Relaxed structures from a DFT study of these cases:
- an O vacancy with added NH near the interface of amorphous Al2O3 on amorphous In3GaZn2O8
- an O vacancy near the interface of amorphous Al2O3 on amorphous In3GaZn2O8

They can include metastable forms and reference structures, such as a clean host or a free molecule. Learned potentials proposed many of the starting structures, and made any amorphous part.

A periodic cell (Al52Ga10HIn30NO157Zn20, charge +2), relaxed in r2SCAN:
271
Lattice="11 0 0 0 11 0 0 0 26.1985" pbc="T T T"
O 0.345 10.066 0.219
O 7.553 9.478 0.253
In 8.242 3.52 0.421
In 2.559 3.743 0.638
O 5.552 7.151 0.622
Zn 6.965 0.244 0.823
Zn 3.627 0.329 0.782
O 9.226 5.183 1.029
Ga 5.736 5.265 1.055
In 3.479 7.441 1.108
In 9.41 9.119 1.079
O 5.994 3.197 1.164
O 1.331 7.731 1.183
O 3.857 5.212 1.416
In 0.087 6.037 1.428
Zn 0.058 2.446 1.626
O 9.197 2.232 1.717
O 3.284 9.663 1.734
O 3.304 2.042 1.902
Zn 1.351 9.717 1.956
O 1.049 3.985 2.291
O 5.848 0.105 2.433
O 9.425 7.503 2.41
O 0.864 0.795 2.545
O 8.839 10.539 2.559
Zn 8.44 5.749 2.717
In 5.329 2.122 2.792
O 6.512 5.623 2.78
O 3.96 7.244 3.173
Ga 2.334 1.552 3.441
Zn 4.108 5.179 3.407
Ga 10.321 0.121 3.472
Zn 8.877 2.743 3.528
In 4.298 9.462 3.549
O 0.545 6.514 3.633
O 0.213 9.448 3.605
O 7.168 1.984 3.922
O 9.425 4.519 4.026
Ga 10.169 7.746 4.11
In 7.257 10.695 4.12
O 3.539 0.379 4.245
O 4.69 3.524 4.213
Zn 2.303 7.12 4.244
In 0.623 4.438 4.33
O 6.138 8.923 4.261
O 10.058 1.51 4.609
In 6.363 6.871 4.587
O 2.629 5.299 4.83
O 1.765 2.577 4.865
O 8.506 7.117 5.007
O 2.943 8.714 5.171
Zn 1.173 9.481 5.307
In 6.333 2.884 5.609
O 8.812 10.163 5.56
O 6.813 4.987 5.746
O 6.326 0.52 5.938
O 10.818 8.114 5.893
Zn 4.287 0.52 5.999
In 3.159 3.864 6.127
In 8.925 5.025 6.052
O 5.136 6.906 6.313
In 9.135 1.039 6.444
Zn 1.182 1.536 6.446
O 0.068 4.8 6.353
O 4.533 2.385 6.603
O 8.17 2.954 6.75
In 8.834 8.413 6.8
O 1.318 10.619 6.8
Zn 0.357 6.56 7.038
In 3.84 8.267 7.06
Zn 5.797 5.44 7.384
O 10.672 1.678 7.601
O 4.28 10.328 7.579
O 2.107 2.834 7.66
O 9.325 6.462 7.652
O 1.741 7.773 7.818
O 7.12 8.79 7.941
In 6.392 10.786 7.929
Ga 0.874 9.477 8.13
O 4.163 4.692 8.202
O 8.301 0.563 8.357
In 3.981 2.532 8.649
In 7.752 2.771 8.832
O 10.119 9.223 8.765
O 5.92 1.663 8.897
In 0.371 3.006 8.96
O 6.826 4.782 8.99
Zn 8.628 5.604 9.239
O 4.295 8.069 9.177
O 9.488 3.856 9.643
Zn 2.257 7.531 9.73
In 6.474 8.133 9.777
O 1.715 9.668 9.784
In 3.837 10.119 9.756
O 3.108 1.087 9.97
In 9.278 0.062 10.085
In 4.826 5.104 10.223
O 1.798 3.653 10.339
Ga 10.106 8.076 10.287
O 5.951 10.161 10.28
O 8.46 7.225 10.382
O 10.768 1.435 10.477
O 0.462 6.893 10.481
Zn 1.345 0.371 10.677
O 4.619 3.092 10.676
Zn 6.014 1.666 10.909
O 7.971 1.678 10.858
O 3.112 6.346 10.998
O 5.999 6.589 11.119
Ga 2.953 2.552 11.402
O 9.865 9.523 11.51
In 1.37 5.297 11.582
In 9.385 2.932 11.714
O 3.604 9.443 11.931
Zn 7.829 6.406 12.112
O 2.019 1.228 12.326
In 4.443 7.415 12.304
Zn 5.451 10.286 12.3
O 10.875 4.141 12.431
O 7.934 4.491 12.525
O 5.345 1.157 12.675
O 3.078 3.991 12.698
N 4.389 4.766 12.738
O 6.088 8.609 12.855
H 5.077 4.048 12.966
Ga 9.911 8.923 13.284
O 9.977 1.552 13.405
O 8.626 7.581 13.496
In 2.44 9.465 13.64
Ga 0.813 1.405 13.668
O 0.623 8.312 13.683
O 1.225 5.609 14.099
O 3.365 7.468 14.066
Al 0.115 4.245 14.154
Al 7.92 4.223 14.242
Zn 3.297 5.412 14.246
Ga 6.072 1.43 14.3
O 7.544 2.525 14.548
In 7.119 8.659 14.609
O 1.269 10.906 14.607
O 1.04 2.886 14.724
O 9.402 9.918 14.808
O 9.557 4.641 14.904
O 6.527 10.691 14.871
Al 0.808 7.09 14.964
In 9.135 1.096 15.291
O 7.241 5.564 15.268
O 3.079 9.406 15.696
O 10.24 7.266 15.802
Al 8.934 6.061 15.92
O 5.642 7.681 15.938
O 5.276 1.591 16.015
O 4.029 5.804 16.015
Al 3.651 7.687 15.971
O 1.92 6.92 16.292
Al 9.792 8.961 16.302
Al 1.834 10.527 16.308
O 2.963 3.554 16.412
Al 5.774 5.845 16.381
Al 1.271 2.685 16.526
Al 6.216 0.148 16.596
O 8.105 8.377 16.594
O 10.4 2.139 16.658
Al 2.349 5.204 16.806
O 7.958 0.391 16.926
O 2.037 1.151 16.905
Al 4.505 2.9 16.986
O 0.622 4.358 17.033
O 0.29 9.72 16.958
O 5.758 4.173 17.17
O 8.882 5.175 17.441
O 5.499 9.798 17.422
Al 9.836 3.635 17.455
Al 6.551 8.24 17.506
O 8.081 2.912 17.863
O 6.628 6.398 17.948
O 3.85 7.773 17.908
Al 7.279 4.473 18.096
O 2.598 10.264 18.213
Al 4.092 9.418 18.412
Al 7.973 1.29 18.453
O 4.197 2.053 18.482
O 2.529 5.335 18.54
Al 2.531 1.155 18.747
Al 0.832 9.647 18.709
O 1.43 2.617 18.84
Al 2.704 6.996 19.019
O 6.447 0.631 19.088
O 10.21 3.534 19.236
Al 1.11 4.403 19.195
O 1.326 8.036 19.209
O 6.831 8.543 19.251
O 10.149 9.129 19.303
O 9.354 0.94 19.468
O 0.021 5.79 19.474
O 0.81 0.245 19.581
Al 10.908 1.892 19.605
Al 7.21 6.812 19.717
O 7.511 4.785 19.855
Al 5.07 1.573 19.985
Al 9.428 5.076 20.026
Al 10.656 7.474 19.954
O 8.916 6.846 20.077
O 4.532 9.378 20.172
Al 6.374 9.98 20.323
Al 9.484 10.379 20.311
O 3.355 0.897 20.423
O 3.422 6.816 20.608
O 5.916 6.406 20.878
O 5.933 2.857 20.968
O 1.818 4.35 20.963
O 7.963 10.239 21.082
O 0.447 1.93 21.325
Al 6.118 4.656 21.343
O 5.591 0.391 21.367
Al 4.825 7.778 21.355
Al 0.955 0.215 21.516
Al 3.786 10.499 21.512
O 2.069 9.844 21.564
O 9.842 4.654 21.68
Al 2.939 5.527 21.702
O 0.147 7.447 21.663
O 10.412 10.426 21.778
O 6.178 8.804 21.973
Al 1.369 3.119 22.149
O 4.358 4.582 22.218
Al 6.515 1.694 22.32
Al 1.694 8.184 22.426
Al 0.113 5.78 22.581
O 3.621 8.326 22.614
O 8.173 2.302 22.708
Al 7.555 9.593 22.681
O 7.175 4.87 22.838
O 1.889 6.339 22.86
O 2.764 2.425 23.029
Al 8.806 4.102 23.008
O 3.992 10.944 23.306
O 0.644 4.079 23.381
O 1.021 0.437 23.459
Al 4.143 3.409 23.531
O 8.966 8.908 23.502
Al 10.435 10.007 23.473
O 7.019 0.096 23.576
O 5.588 2.4 23.695
O 9.806 5.889 23.814
Al 2.656 0.873 23.91
O 0.734 8.824 23.89
O 4.984 6.45 24.049
Al 6.526 5.768 24.245
Al 4.12 7.913 24.238
Al 8.546 1.52 24.285
Al 5.41 10.804 24.373
Al 9.22 7.382 24.45
O 9.83 0.334 24.598
O 9.332 3.359 24.628
O 5.362 9.101 24.839
O 7.524 7.117 24.862
Al 0.051 3.87 25
O 4.001 3.392 25.309
Al 0.533 0.614 25.386
O 2.792 8.036 25.367
O 2.348 0.613 25.582
Al 5.679 2.59 25.602
O 6.566 4.602 25.578
Al 1.002 8.404 25.646
O 7.452 1.786 25.671
O 5.184 0.77 25.846
O 10.247 7.763 25.826
Al 6.525 8.214 25.848
O 0.473 2.347 25.875
O 1.003 4.973 25.994

A periodic cell (Al52Ga10HIn30NO157Zn20, charge +2), relaxed in r2SCAN:
271
Lattice="11 0 0 0 11 0 0 0 26.1985" pbc="T T T"
O 0.321 10.072 0.227
O 7.527 9.468 0.274
In 8.228 3.503 0.413
O 5.532 7.149 0.608
In 2.55 3.754 0.651
Zn 6.893 0.227 0.809
Zn 3.572 0.358 0.785
O 9.231 5.169 1.005
Ga 5.726 5.269 1.043
In 3.47 7.46 1.113
In 9.392 9.121 1.095
O 5.975 3.198 1.164
O 1.323 7.739 1.175
O 3.853 5.217 1.436
In 0.087 6.043 1.421
Zn 0.047 2.448 1.632
O 9.182 2.242 1.736
O 3.279 9.682 1.745
O 3.302 2.052 1.937
Zn 1.344 9.725 1.957
O 1.053 3.985 2.298
O 9.46 7.492 2.42
O 5.843 0.124 2.457
O 0.873 0.817 2.57
O 8.869 10.528 2.599
Zn 8.467 5.731 2.7
In 5.339 2.139 2.813
O 6.534 5.632 2.754
O 3.985 7.271 3.174
Zn 4.14 5.186 3.422
Ga 10.345 0.126 3.506
Ga 2.339 1.56 3.488
Zn 8.89 2.761 3.549
O 0.597 6.535 3.639
O 0.257 9.463 3.636
In 4.321 9.489 3.555
O 7.185 1.99 3.948
O 9.47 4.537 4.019
Ga 10.223 7.76 4.119
In 7.285 10.725 4.141
O 6.183 8.944 4.214
O 3.526 0.374 4.296
O 4.712 3.525 4.255
In 0.673 4.463 4.335
Zn 2.349 7.139 4.273
In 6.424 6.907 4.537
O 10.097 1.539 4.625
O 2.682 5.313 4.849
O 1.796 2.592 4.936
O 8.558 7.156 5.021
O 3 8.718 5.222
Zn 1.236 9.509 5.34
O 8.845 10.211 5.596
In 6.352 2.863 5.652
O 6.878 4.986 5.658
O 10.875 8.149 5.911
O 6.302 0.508 5.951
In 8.983 5.054 6.044
Zn 4.274 0.511 6.062
In 3.207 3.877 6.16
O 0.127 4.852 6.343
O 5.267 7 6.313
In 9.249 1.083 6.482
Zn 1.239 1.602 6.56
O 4.54 2.373 6.673
O 8.222 2.975 6.752
In 8.879 8.446 6.808
O 1.387 10.671 6.826
Zn 0.423 6.61 7.047
In 3.916 8.275 7.112
Zn 5.945 5.504 7.288
O 9.408 6.502 7.649
O 10.739 1.717 7.741
O 4.321 10.313 7.661
O 2.172 2.893 7.808
O 1.829 7.815 7.888
In 6.455 10.788 7.937
O 4.22 4.762 8.035
O 7.216 8.795 8.04
Ga 1.021 9.544 8.194
O 8.363 0.575 8.337
In 4.074 2.611 8.759
In 7.826 2.808 8.839
O 10.254 9.289 8.803
O 5.999 1.727 8.905
O 6.919 4.844 8.884
In 0.518 3.024 9.145
Zn 8.709 5.636 9.217
O 4.362 8.022 9.292
O 9.586 3.893 9.661
Zn 2.388 7.569 9.817
In 4.859 5.334 9.934
O 1.846 9.791 9.853
In 3.965 10.146 9.865
In 9.473 0.113 10.003
In 6.634 8.254 9.961
O 3.392 1.172 10.172
O 6.057 10.28 10.214
Ga 10.203 8.134 10.305
O 8.579 7.247 10.388
O 0.59 6.976 10.505
O 10.924 1.462 10.575
O 2.027 3.651 10.614
O 4.807 3.399 10.71
Zn 1.593 0.543 10.789
Zn 6.157 1.335 10.843
O 8.092 1.645 10.798
O 3.213 6.259 11.14
O 6.076 6.542 11.093
O 9.928 9.561 11.518
In 1.339 5.355 11.61
Ga 3.38 2.608 11.725
In 9.39 2.944 11.718
O 3.704 9.457 12.044
H 5.536 4.128 12.105
Zn 7.926 6.39 12.068
In 4.565 7.436 12.321
O 10.875 4.155 12.411
O 8.029 4.506 12.432
O 5.251 1.232 12.55
O 2.17 1.349 12.48
O 6.266 8.611 12.627
Zn 5.441 10.353 12.821
O 5.359 4.483 13.011
Ga 9.906 8.938 13.273
O 9.958 1.62 13.426
N 4.182 3.609 13.455
O 8.677 7.54 13.47
In 2.384 9.358 13.61
Ga 0.81 1.387 13.694
O 0.598 8.216 13.653
O 3.42 7.26 14.015
Ga 5.459 2.212 14.111
Al 0.046 4.184 14.144
Al 7.791 4.274 14.141
O 1.226 5.523 14.061
Zn 3.256 5.133 14.26
O 7.281 2.62 14.442
In 7.119 8.534 14.55
O 1.203 10.821 14.547
O 6.264 10.445 14.641
O 1.029 2.877 14.736
O 9.475 4.598 14.85
O 9.351 9.913 14.777
Al 0.757 7.004 14.942
In 8.924 1.161 15.191
O 7.204 5.606 15.231
O 3.01 9.303 15.629
O 5.057 1.586 15.849
O 10.195 7.21 15.782
Al 8.899 5.992 15.902
Al 3.622 7.595 15.93
O 5.595 7.646 15.902
O 3.993 5.737 16.015
Al 6.002 0.094 16.235
O 1.88 6.859 16.252
Al 9.748 8.926 16.255
Al 1.777 10.459 16.261
Al 5.737 5.815 16.37
O 2.88 3.517 16.455
O 10.291 2.108 16.592
Al 1.192 2.644 16.552
O 8.066 8.375 16.571
O 7.691 0.437 16.736
Al 2.289 5.166 16.815
O 1.958 1.089 16.857
O 0.247 9.656 16.925
Al 4.431 2.862 16.976
O 0.54 4.33 17.029
O 5.713 4.119 17.136
O 5.432 9.832 17.338
O 8.808 5.112 17.418
Al 9.748 3.571 17.45
Al 6.499 8.26 17.455
O 8.006 2.85 17.863
O 6.576 6.377 17.922
O 3.813 7.747 17.878
Al 7.216 4.414 18.09
O 2.552 10.212 18.165
Al 7.846 1.194 18.351
O 4.158 1.972 18.45
Al 4.068 9.401 18.375
O 2.461 5.312 18.541
Al 2.47 1.093 18.713
Al 0.781 9.596 18.677
O 1.355 2.568 18.769
Al 2.671 6.976 19.003
O 6.411 0.565 19.167
O 10.142 3.484 19.228
Al 1.036 4.366 19.175
O 1.276 7.989 19.185
O 6.767 8.54 19.206
O 9.289 0.848 19.331
O 10.103 9.085 19.283
O 0.768 0.203 19.54
O 10.947 5.746 19.465
Al 10.832 1.833 19.556
Al 7.148 6.803 19.673
O 7.451 4.744 19.841
Al 10.601 7.435 19.938
Al 5.016 1.524 19.982
Al 9.357 5.043 20.021
O 8.851 6.817 20.054
O 4.485 9.356 20.149
Al 6.328 9.977 20.308
Al 9.423 10.339 20.276
O 3.288 0.859 20.405
O 3.378 6.791 20.595
O 5.87 6.385 20.849
O 1.77 4.306 20.936
O 5.864 2.83 20.959
O 7.918 10.214 21.08
O 0.399 1.898 21.275
Al 6.069 4.635 21.325
Al 4.783 7.756 21.336
O 5.511 0.361 21.398
Al 0.916 0.185 21.474
O 2.018 9.809 21.546
Al 3.737 10.463 21.51
O 0.098 7.418 21.647
O 9.778 4.636 21.68
Al 2.887 5.494 21.676
O 10.365 10.411 21.742
O 6.136 8.777 21.958
Al 1.313 3.082 22.127
O 4.31 4.565 22.21
Al 6.453 1.674 22.307
Al 1.649 8.155 22.411
Al 0.066 5.756 22.573
O 3.582 8.309 22.599
O 8.117 2.27 22.694
Al 7.51 9.568 22.675
O 7.128 4.846 22.823
O 1.846 6.31 22.837
O 2.717 2.405 23.016
Al 8.743 4.048 22.989
O 3.928 10.911 23.316
O 0.968 0.418 23.437
O 0.597 4.047 23.361
Al 10.405 10.003 23.446
Al 4.095 3.393 23.525
O 8.935 8.899 23.491
O 6.982 0.078 23.579
O 5.539 2.377 23.694
O 9.803 5.885 23.834
Al 2.599 0.857 23.899
O 0.696 8.808 23.877
O 4.96 6.446 24.038
Al 6.501 5.76 24.233
Al 4.095 7.91 24.224
Al 8.482 1.478 24.273
Al 5.361 10.801 24.366
Al 9.205 7.38 24.451
O 9.786 0.316 24.587
O 9.281 3.345 24.61
O 5.345 9.095 24.826
O 7.504 7.107 24.853
Al 0.004 3.874 24.989
O 3.97 3.39 25.308
Al 0.476 0.617 25.386
O 2.773 8.045 25.36
O 2.295 0.633 25.577
Al 5.647 2.589 25.601
O 6.542 4.592 25.568
Al 0.979 8.41 25.639
O 7.413 1.772 25.672
O 5.142 0.763 25.848
O 10.223 7.772 25.833
Al 6.509 8.21 25.836
O 0.4 2.344 25.873
O 0.987 4.958 25.988

A periodic cell (Al52Ga10HIn30NO157Zn20, charge +1, net moment 1 μB), relaxed in r2SCAN:
271
Lattice="11 0 0 0 11 0 0 0 26.1985" pbc="T T T"
O 0.361 10.132 0.2
In 8.298 3.502 0.313
O 7.522 9.451 0.262
In 2.529 3.767 0.601
O 5.568 7.114 0.613
Zn 6.881 0.206 0.831
Zn 3.551 0.384 0.769
O 9.255 5.186 0.987
Ga 5.733 5.228 1.054
In 3.493 7.457 1.099
In 9.389 9.153 1.119
O 5.954 3.18 1.16
O 1.345 7.776 1.186
O 3.85 5.215 1.419
In 0.108 6.069 1.429
Zn 0.036 2.503 1.573
O 9.171 2.268 1.715
O 3.279 9.711 1.728
O 3.293 2.078 1.91
Zn 1.339 9.753 1.948
O 1.031 4.032 2.278
O 9.428 7.513 2.438
O 5.841 0.125 2.471
O 0.854 0.85 2.542
O 8.844 10.563 2.589
Zn 8.46 5.732 2.672
In 5.319 2.143 2.82
O 6.531 5.624 2.768
O 3.973 7.288 3.162
Ga 2.331 1.578 3.448
Zn 4.111 5.205 3.401
Ga 10.334 0.162 3.486
Zn 8.864 2.78 3.523
In 4.31 9.511 3.543
O 0.576 6.562 3.645
O 0.233 9.492 3.627
O 7.16 2.007 3.952
O 9.443 4.552 4.024
Ga 10.187 7.775 4.135
O 4.698 3.558 4.243
O 6.162 8.958 4.23
In 7.276 10.732 4.163
O 3.562 0.431 4.271
In 0.644 4.481 4.327
Zn 2.338 7.165 4.273
O 10.033 1.545 4.616
In 6.411 6.916 4.552
O 2.656 5.333 4.831
O 1.771 2.614 4.867
O 8.534 7.171 5.05
O 2.988 8.757 5.205
Zn 1.206 9.509 5.34
O 8.834 10.194 5.601
In 6.353 2.91 5.651
O 6.851 5.023 5.691
O 10.851 8.155 5.915
Zn 4.323 0.541 6.042
O 6.372 0.539 6.007
In 3.203 3.876 6.109
In 8.96 5.074 6.056
O 5.221 7.017 6.314
O 0.103 4.863 6.351
In 9.14 1.081 6.473
Zn 1.217 1.576 6.461
O 4.561 2.4 6.646
O 8.187 3.012 6.784
O 1.344 10.665 6.826
In 8.861 8.459 6.857
Zn 0.412 6.62 7.054
In 3.916 8.339 7.118
Zn 5.881 5.526 7.316
O 10.69 1.777 7.573
O 4.315 10.377 7.641
O 2.145 2.874 7.67
O 9.388 6.508 7.67
O 1.816 7.833 7.862
In 6.435 10.831 8.027
O 4.201 4.756 8.081
O 7.204 8.827 8.085
Ga 0.961 9.545 8.195
O 8.353 0.626 8.411
In 3.996 2.621 8.714
O 10.208 9.281 8.827
O 5.949 1.794 8.949
In 7.804 2.832 8.882
O 6.877 4.872 8.925
In 0.398 3.068 8.954
Zn 8.666 5.681 9.248
O 4.385 8.136 9.284
O 9.537 3.943 9.685
Zn 2.374 7.602 9.777
O 1.818 9.767 9.838
In 3.944 10.212 9.884
In 4.898 5.251 10.015
In 6.599 8.283 10.013
O 3.241 1.191 10.066
In 9.314 0.135 10.17
O 6.049 10.332 10.245
O 1.833 3.699 10.315
Ga 10.198 8.136 10.337
O 8.555 7.266 10.442
O 10.827 1.506 10.472
O 0.594 6.992 10.538
Zn 1.454 0.516 10.689
O 4.647 3.335 10.785
Zn 6.026 1.642 10.931
O 8.025 1.772 10.882
O 3.253 6.341 11.013
O 6.066 6.523 11.166
Ga 3.004 2.742 11.558
In 1.441 5.324 11.563
O 9.935 9.555 11.579
In 9.463 3.021 11.764
O 3.696 9.534 12.044
Zn 7.913 6.38 12.126
In 4.526 7.527 12.262
O 2.056 1.334 12.363
O 10.875 4.366 12.551
O 7.992 4.501 12.551
O 6.268 8.653 12.61
O 5.319 1.292 12.679
O 2.741 4.134 12.805
H 5.392 4.101 12.754
Zn 5.486 10.413 12.811
O 9.973 1.535 13.342
Ga 9.938 8.901 13.338
O 8.676 7.537 13.525
In 2.387 9.33 13.621
Ga 0.806 1.368 13.673
N 5.269 4.08 13.773
O 0.606 8.137 13.756
O 3.424 7.325 13.992
Ga 5.758 2.237 14.181
Zn 3.559 5.127 14.16
Al 0.146 4.24 14.277
Al 7.913 4.272 14.276
O 1.213 10.803 14.536
O 7.563 2.573 14.578
In 7.117 8.547 14.557
O 6.312 10.464 14.654
O 0.901 2.775 14.817
O 1.288 5.444 14.804
O 9.387 9.911 14.82
O 9.546 4.63 14.978
In 9.05 1.119 15.222
Al 0.771 7.079 15.185
O 7.26 5.604 15.328
O 3.091 9.38 15.623
O 5.155 1.635 15.862
Al 3.659 7.657 15.94
O 5.61 7.651 15.89
O 3.97 5.781 15.971
Al 8.928 6.005 16.025
O 10.184 7.258 15.953
Al 6.056 0.11 16.247
Al 1.801 10.463 16.25
Al 9.715 8.976 16.345
O 2.862 3.514 16.411
Al 5.723 5.815 16.37
O 1.944 7.11 16.462
Al 1.186 2.614 16.613
Al 2.213 5.209 16.609
O 8.034 8.424 16.608
O 10.289 2.035 16.725
O 7.746 0.407 16.769
O 1.998 1.074 16.865
O 0.26 9.694 16.939
Al 4.408 2.881 16.96
O 0.488 4.273 17.148
O 5.683 4.144 17.163
O 5.452 9.866 17.35
Al 9.729 3.539 17.509
O 8.815 5.105 17.527
Al 6.468 8.267 17.471
O 7.972 2.845 17.896
O 6.574 6.384 17.935
O 3.944 7.773 17.895
Al 7.193 4.416 18.116
O 2.567 10.2 18.19
Al 7.864 1.18 18.365
O 4.162 1.964 18.431
O 2.456 5.314 18.393
Al 4.098 9.429 18.391
Al 2.482 1.077 18.71
Al 0.802 9.589 18.68
O 1.357 2.533 18.768
Al 2.681 6.968 18.869
Al 1.064 4.37 19.073
O 6.427 0.558 19.199
O 1.293 7.983 19.192
O 6.77 8.547 19.224
O 10.11 3.455 19.293
O 10.11 9.073 19.273
O 9.289 0.833 19.371
O 10.972 5.722 19.512
O 0.773 0.184 19.562
Al 10.837 1.82 19.564
Al 7.161 6.811 19.671
O 7.435 4.742 19.87
Al 10.624 7.423 19.935
Al 5.018 1.518 19.953
Al 9.367 5.033 20.037
O 8.865 6.811 20.045
O 4.502 9.379 20.166
Al 6.348 9.975 20.33
Al 9.439 10.317 20.289
O 3.312 0.854 20.4
O 3.405 6.783 20.487
O 1.83 4.274 20.849
O 5.849 2.838 20.925
O 5.888 6.402 20.858
O 7.939 10.181 21.109
O 0.412 1.89 21.285
Al 6.062 4.652 21.297
Al 4.774 7.761 21.279
O 5.521 0.365 21.426
Al 0.921 0.179 21.483
Al 3.749 10.47 21.52
Al 2.911 5.492 21.569
O 2.039 9.815 21.566
O 9.715 4.686 21.747
O 0.091 7.434 21.653
O 10.382 10.389 21.756
O 6.131 8.766 21.964
Al 1.367 3.088 22.073
O 4.322 4.576 22.173
Al 6.394 1.715 22.258
Al 1.666 8.145 22.395
Al 0.112 5.763 22.561
O 3.6 8.267 22.579
O 8.09 2.143 22.688
O 1.895 6.308 22.747
Al 7.534 9.486 22.681
O 7.114 4.777 22.809
Al 8.672 3.873 22.915
O 2.759 2.394 22.971
O 0.668 4.066 23.297
O 3.925 10.888 23.339
O 0.976 0.416 23.454
Al 4.103 3.417 23.506
O 8.973 8.851 23.494
Al 10.44 9.975 23.457
O 5.544 2.378 23.679
O 7.006 10.968 23.651
Al 2.609 0.879 23.897
O 0.731 8.791 23.882
O 10.128 5.951 24.016
O 4.989 6.393 24.071
Al 8.322 1.212 24.234
Al 6.534 5.71 24.23
Al 4.106 7.851 24.205
Al 5.351 10.737 24.387
Al 9.284 7.368 24.496
O 9.774 0.282 24.575
O 9.259 3.503 24.554
O 7.562 7.055 24.834
O 5.354 9.032 24.822
Al 10.955 4.108 24.897
O 3.981 3.401 25.285
Al 0.457 0.711 25.359
O 2.794 8.031 25.353
O 2.286 0.771 25.582
Al 5.65 2.588 25.601
O 6.56 4.552 25.568
O 7.415 1.748 25.657
Al 1.003 8.443 25.652
O 5.143 0.743 25.838
O 0.333 2.461 25.807
Al 6.539 8.159 25.822
O 10.233 7.845 25.892
O 1.036 5.038 25.974
